Relaxed surfaces of MgTaPt6 (Fm-3m)

Miller indices refer to the conventional cell with roughly a = 7.9 Å. A slab's termination, or an adsorbate's site, needn't be the most stable one. Unless it was free, the lattice is the bulk crystal's, which may come from another functional.

A (111) slab (3 Mg, 18 Pt and 3 Ta atoms), relaxed in r2SCAN with the first 8 atoms held:
24
Lattice="5.5769 0 0 -2.7885 4.8298 0 0 0 26.2839" pbc="T T F"
Pt 0 1.61 12.004
Ta 2.788 1.61 12.004
Pt -1.394 4.025 12.004
Pt 1.394 4.025 12.004
Pt 1.394 0.805 14.28
Pt 4.183 0.805 14.28
Mg 0 3.22 14.28
Pt 2.788 3.22 14.28
Pt 1.372 0.792 7.429
Pt 4.205 0.792 7.429
Pt 2.788 3.246 7.429
Ta 0 3.22 7.572
Mg 0 0 9.664
Pt 2.788 0.007 9.727
Pt 1.4 2.412 9.727
Pt 4.177 2.412 9.727
Pt 2.788 0.001 16.526
Pt 1.395 2.415 16.526
Pt 4.182 2.415 16.526
Ta 0 0 16.722
Pt 0 1.583 18.822
Pt -1.418 4.038 18.822
Pt 1.418 4.038 18.822
Mg 2.788 1.61 18.966

A (100) slab (3 Mg, 18 Pt and 3 Ta atoms), relaxed in r2SCAN:
24
Lattice="5.5769 0 0 0 5.5769 0 0 0 26.7305" pbc="T T F"
Pt 4.093 1.426 7.699
Pt 4.093 4.151 7.699
Mg 0.103 0 9.313
Pt 0.234 2.788 9.308
Ta 2.776 2.788 9.429
Pt 2.759 0 9.46
Pt 1.365 1.387 11.385
Pt 4.171 1.405 11.418
Pt 1.365 4.19 11.385
Pt 4.171 4.171 11.418
Ta 0.005 0 13.365
Pt 2.728 0 13.365
Pt 0.01 2.788 13.365
Mg 2.773 2.788 13.365
Pt 1.365 1.387 15.345
Pt 4.171 1.405 15.313
Pt 1.365 4.19 15.345
Pt 4.171 4.171 15.313
Pt 2.759 0 17.27
Ta 2.776 2.788 17.301
Mg 0.103 0 17.417
Pt 0.234 2.788 17.422
Pt 4.093 1.426 19.031
Pt 4.093 4.151 19.031

A (531) slab (8 Mg, 48 Pt and 8 Ta atoms), relaxed in r2SCAN with the first 24 atoms held:
64
Lattice="9.6595 0 0 -1.6099 9.5244 0 0 0 26.2317" pbc="T T F"
Pt 3.22 1.361 11.449
Ta 8.05 1.361 11.449
Pt 2.415 6.123 11.449
Pt 7.245 6.123 11.449
Pt 0.805 2.585 12.116
Pt 5.635 2.585 12.116
Pt 0 7.347 12.116
Mg 4.83 7.347 12.116
Ta 3.22 3.81 12.783
Pt 8.05 3.81 12.783
Pt 2.415 8.572 12.783
Pt 7.245 8.572 12.783
Mg 1.61 0.272 13.449
Pt 6.44 0.272 13.449
Pt 0.805 5.034 13.449
Pt 5.635 5.034 13.449
Pt 4.025 1.497 14.116
Pt 8.855 1.497 14.116
Pt 3.22 6.259 14.116
Ta 8.05 6.259 14.116
Pt 1.61 2.721 14.782
Mg 6.44 2.721 14.782
Pt 0.805 7.483 14.782
Pt 5.635 7.483 14.782
Pt 0.73 8.411 7.652
Mg 9.614 0.076 8.178
Pt 4.753 0.02 8.281
Pt 2.375 1.267 8.824
Pt 7.212 1.261 8.948
Pt 1.561 6.173 8.915
Ta 6.442 6.005 9.009
Pt -0.977 7.11 9.226
Mg 4.767 2.54 9.32
Pt 4.134 7.136 9.372
Pt -0.1 2.432 9.522
Pt 7.178 3.756 9.911
Pt 6.419 8.43 10.052
Ta 1.586 8.503 10.075
Pt 2.375 3.712 10.151
Mg -0.06 4.902 10.667
Pt 4.784 4.868 10.725
Pt 0.804 0.097 10.83
Pt 5.628 0.095 10.82
Pt 4.028 3.935 15.421
Pt 8.844 3.976 15.43
Pt 8.03 8.704 15.435
Ta 3.222 8.705 15.527
Pt 2.524 0.403 16.128
Mg 1.587 5.166 16.115
Pt 6.444 5.206 16.09
Pt 7.184 0.358 16.151
Ta 0.014 1.616 16.795
Pt 4.9 1.677 16.815
Pt -0.851 6.417 16.768
Pt 4.094 6.469 16.831
Pt 7.324 2.701 17.398
Pt 1.72 7.597 17.385
Pt 2.427 2.77 17.454
Mg 6.402 7.676 17.557
Ta 4.801 4.139 17.945
Pt 0.063 3.906 18.047
Pt -0.837 8.984 17.959
Pt 7.063 5.076 18.643
Pt 2.539 5.177 18.568

A (221) slab (8 Mg, 48 Pt and 8 Ta atoms), relaxed in r2SCAN with the first 24 atoms held:
64
Lattice="5.5769 0 0 0 16.7308 0 0 0 24.7587" pbc="T T F"
Pt 0 4.647 10.736
Mg 2.788 4.647 10.736
Ta 0 13.013 10.736
Pt 2.788 13.013 10.736
Pt 1.394 6.971 11.393
Pt 4.183 6.971 11.393
Pt 1.394 15.337 11.393
Pt 4.183 15.337 11.393
Pt 0 0.929 12.051
Ta 2.788 0.929 12.051
Mg 0 9.295 12.051
Pt 2.788 9.295 12.051
Pt 1.394 3.253 12.708
Pt 4.183 3.253 12.708
Pt 1.394 11.619 12.708
Pt 4.183 11.619 12.708
Ta 0 5.577 13.365
Pt 2.788 5.577 13.365
Pt 0 13.942 13.365
Mg 2.788 13.942 13.365
Pt 1.394 7.901 14.022
Pt 4.183 7.901 14.022
Pt 1.394 16.266 14.022
Pt 4.183 16.266 14.022
Pt 1.374 1.622 7.513
Pt 4.203 1.622 7.513
Pt 1.426 9.783 7.577
Pt 4.15 9.783 7.577
Mg 2.788 12.134 7.976
Pt 2.788 3.861 8.135
Pt 0 12.121 8.199
Ta 0 3.709 8.253
Pt 1.418 6.06 8.747
Pt 4.159 6.06 8.747
Pt 1.356 14.341 8.8
Pt 4.221 14.341 8.8
Mg 0 16.683 9.235
Ta 2.788 8.373 9.325
Pt 0 8.316 9.416
Pt 2.788 16.705 9.425
Pt 1.398 2.291 10.111
Pt 4.179 2.291 10.111
Pt 1.397 10.67 10.136
Pt 4.18 10.67 10.136
Mg 0 1.843 14.691
Pt 2.788 1.861 14.675
Pt 0 10.27 14.66
Ta 2.788 10.166 14.77
Pt 1.376 12.639 15.441
Pt 4.2 12.639 15.441
Pt 1.409 4.214 15.458
Pt 4.168 4.214 15.458
Pt 0 6.476 15.901
Ta 0 14.899 15.866
Pt 2.788 14.875 16.009
Mg 2.788 6.484 16.144
Pt 1.405 8.814 16.617
Pt 4.172 8.814 16.617
Pt 1.375 0.422 16.689
Pt 4.202 0.422 16.689
Ta 2.788 2.636 17.079
Pt 2.788 11.072 17.143
Pt 0 2.675 17.192
Mg 0 11.1 17.279

A (221) slab (8 Mg, 48 Pt and 8 Ta atoms), relaxed in r2SCAN with the first 28 atoms held:
64
Lattice="5.5769 0 0 0 16.7308 0 0 0 25.416" pbc="T T F"
Pt 0 4.647 10.736
Mg 2.788 4.647 10.736
Ta 0 13.013 10.736
Pt 2.788 13.013 10.736
Pt 1.394 6.971 11.393
Pt 4.183 6.971 11.393
Pt 1.394 15.337 11.393
Pt 4.183 15.337 11.393
Pt 0 0.929 12.051
Ta 2.788 0.929 12.051
Mg 0 9.295 12.051
Pt 2.788 9.295 12.051
Pt 1.394 3.253 12.708
Pt 4.183 3.253 12.708
Pt 1.394 11.619 12.708
Pt 4.183 11.619 12.708
Ta 0 5.577 13.365
Pt 2.788 5.577 13.365
Pt 0 13.942 13.365
Mg 2.788 13.942 13.365
Pt 1.394 7.901 14.022
Pt 4.183 7.901 14.022
Pt 1.394 16.266 14.022
Pt 4.183 16.266 14.022
Mg 0 1.859 14.68
Pt 2.788 1.859 14.68
Pt 0 10.224 14.68
Ta 2.788 10.224 14.68
Pt 1.376 1.635 7.509
Pt 4.201 1.635 7.509
Pt 2.788 3.877 8.12
Mg 2.788 12.111 8.13
Ta 0 3.727 8.253
Pt 0 12.149 8.313
Pt 1.419 6.078 8.756
Pt 4.158 6.078 8.756
Pt 1.382 14.383 8.802
Pt 4.195 14.383 8.802
Mg 0 16.706 9.244
Pt 2.788 0.002 9.438
Pt 0 8.36 9.401
Ta 2.788 8.323 9.539
Pt 1.419 10.591 9.985
Pt 4.158 10.591 9.985
Pt 1.398 2.309 10.107
Pt 4.179 2.309 10.107
Pt 1.393 12.56 15.282
Pt 4.184 12.56 15.282
Pt 1.413 4.239 15.451
Pt 4.164 4.239 15.451
Pt 0 6.502 15.908
Pt 2.788 14.917 16
Ta 0 14.846 16.085
Mg 2.788 6.503 16.159
Pt 1.442 8.865 16.593
Pt 4.135 8.865 16.593
Pt 1.373 0.444 16.694
Pt 4.204 0.444 16.694
Ta 2.788 2.658 17.078
Pt 0 2.698 17.175
Pt 2.788 11.095 17.222
Mg 0 11.079 17.432
Pt 1.36 13.44 17.84
Pt 4.217 13.44 17.84

A (311) slab (5 Mg, 30 Pt and 5 Ta atoms), relaxed in r2SCAN with the first 16 atoms held:
40
Lattice="5.5769 0 0 -2.7885 9.2483 0 0 0 25.6011" pbc="T T F"
Pt 1.394 2.943 11.017
Pt 4.183 2.943 11.017
Pt 0 7.567 11.017
Ta 2.788 7.567 11.017
Pt 0 0.841 12.206
Mg 2.788 0.841 12.206
Pt -1.394 5.465 12.206
Pt 1.394 5.465 12.206
Ta 0 3.363 13.395
Pt 2.788 3.363 13.395
Pt -1.394 7.987 13.395
Pt 1.394 7.987 13.395
Pt 1.394 1.261 14.584
Pt 4.183 1.261 14.584
Pt 0 5.885 14.584
Mg 2.788 5.885 14.584
Mg 2.788 9.233 7.455
Pt 2.788 0.194 7.562
Pt 1.39 4.51 7.619
Pt 4.187 4.51 7.619
Pt 0 2.414 8.562
Ta 2.788 2.543 8.603
Pt -1.427 7.165 8.645
Pt 1.427 7.165 8.645
Mg 0 5.052 9.838
Pt 1.378 0.404 9.867
Pt 4.199 0.404 9.867
Pt 2.788 5.107 9.865
Pt 2.788 8.378 15.727
Pt 1.387 3.773 15.762
Pt 4.19 3.773 15.762
Ta 0 8.441 15.785
Pt -1.424 6.334 17.024
Pt 1.424 6.334 17.024
Mg 0 1.756 17.136
Pt 2.788 1.875 17.221
Ta 2.788 4.272 17.957
Pt -1.338 8.897 17.958
Pt 1.338 8.897 17.958
Pt 0 4.295 18.075
